Relaxed structures: KTaO3/KNbO3 on SrZrO3(001)

Each layer is strained to the substrate's lattice, and an alloy is one ordered cell. In a superlattice, the layers' middles were held while the interfaces relaxed.

A superlattice of the two layers (K24Nb11O72Ta13), relaxed in r2SCAN:
120
Lattice="5.812 0 0 0 5.812 0 0 0 47.44" pbc="T T T"
Nb 0 0 0.002
O 1.457 1.457 0.003
O 4.355 1.457 0.003
Ta 2.906 2.906 0.002
O 1.457 4.355 0.003
O 4.355 4.355 0.003
O 0 0 1.977
K 2.906 0 1.984
K 0 2.906 1.984
O 2.906 2.906 1.979
Nb 0 0 3.958
O 1.453 1.452 3.958
O 4.36 1.453 3.958
Nb 2.906 2.906 3.956
O 1.452 4.359 3.958
O 4.359 4.36 3.958
O 0 0 5.935
K 2.906 0 5.935
K 0 2.906 5.935
O 2.906 2.906 5.934
Nb 0 0 7.913
O 1.453 1.453 7.913
O 4.359 1.453 7.913
Nb 2.906 2.906 7.913
O 1.453 4.359 7.913
O 4.359 4.359 7.913
O 0 0 9.891
K 2.906 0 9.891
K 0 2.906 9.891
O 2.906 2.906 9.891
Nb 0 0 11.869
O 1.453 1.453 11.869
O 4.359 1.453 11.869
Nb 2.906 2.906 11.869
O 1.453 4.359 11.869
O 4.359 4.359 11.869
O 0 0 13.847
K 2.906 0 13.847
K 0 2.906 13.847
O 2.906 2.906 13.847
Nb 0 0 15.826
O 1.453 1.453 15.826
O 4.359 1.453 15.825
Nb 2.906 2.906 15.826
O 1.453 4.359 15.826
O 4.359 4.359 15.825
O 0 0 17.804
K 2.906 0 17.803
K 0 2.906 17.803
O 2.906 2.906 17.804
Nb 0 0 19.781
O 1.453 1.453 19.78
O 4.359 1.453 19.78
Nb 2.906 2.906 19.781
O 1.453 4.359 19.78
O 4.359 4.359 19.78
O 0 0 21.76
K 2.906 0 21.75
K 0 2.906 21.75
O 2.906 2.906 21.76
Ta 0 0 23.735
O 1.453 1.453 23.734
O 4.359 1.453 23.734
Ta 2.906 2.906 23.735
O 1.453 4.359 23.734
O 4.359 4.359 23.734
O 0 0 25.711
K 2.906 0 25.71
K 0 2.906 25.71
O 2.906 2.906 25.711
Ta 0 0 27.686
O 1.453 1.453 27.686
O 4.359 1.453 27.686
Ta 2.906 2.906 27.686
O 1.453 4.359 27.686
O 4.359 4.359 27.686
O 0 0 29.662
K 2.906 0 29.662
K 0 2.906 29.662
O 2.906 2.906 29.662
Ta 0 0 31.637
O 1.453 1.453 31.637
O 4.359 1.453 31.637
Ta 2.906 2.906 31.637
O 1.453 4.359 31.637
O 4.359 4.359 31.637
O 0 0 33.612
K 2.906 0 33.612
K 0 2.906 33.612
O 2.906 2.906 33.612
Ta 0 0 35.588
O 1.453 1.453 35.588
O 4.359 1.453 35.588
Ta 2.906 2.906 35.588
O 1.453 4.359 35.588
O 4.359 4.359 35.588
O 0 0 37.563
K 2.906 0 37.563
K 0 2.906 37.563
O 2.906 2.906 37.563
Ta 0 0 39.538
O 1.453 1.453 39.539
O 4.359 1.453 39.539
Ta 2.906 2.906 39.539
O 1.453 4.359 39.539
O 4.359 4.359 39.539
O 0 0 41.513
K 2.906 0 41.514
K 0 2.906 41.514
O 2.906 2.906 41.515
Ta 0 0 43.489
O 1.453 1.453 43.49
O 4.359 1.453 43.491
Ta 2.906 2.906 43.49
O 1.453 4.359 43.49
O 4.359 4.359 43.491
O 0 0 45.465
K 2.906 0 45.47
K 0 2.906 45.47
O 2.906 2.906 45.464
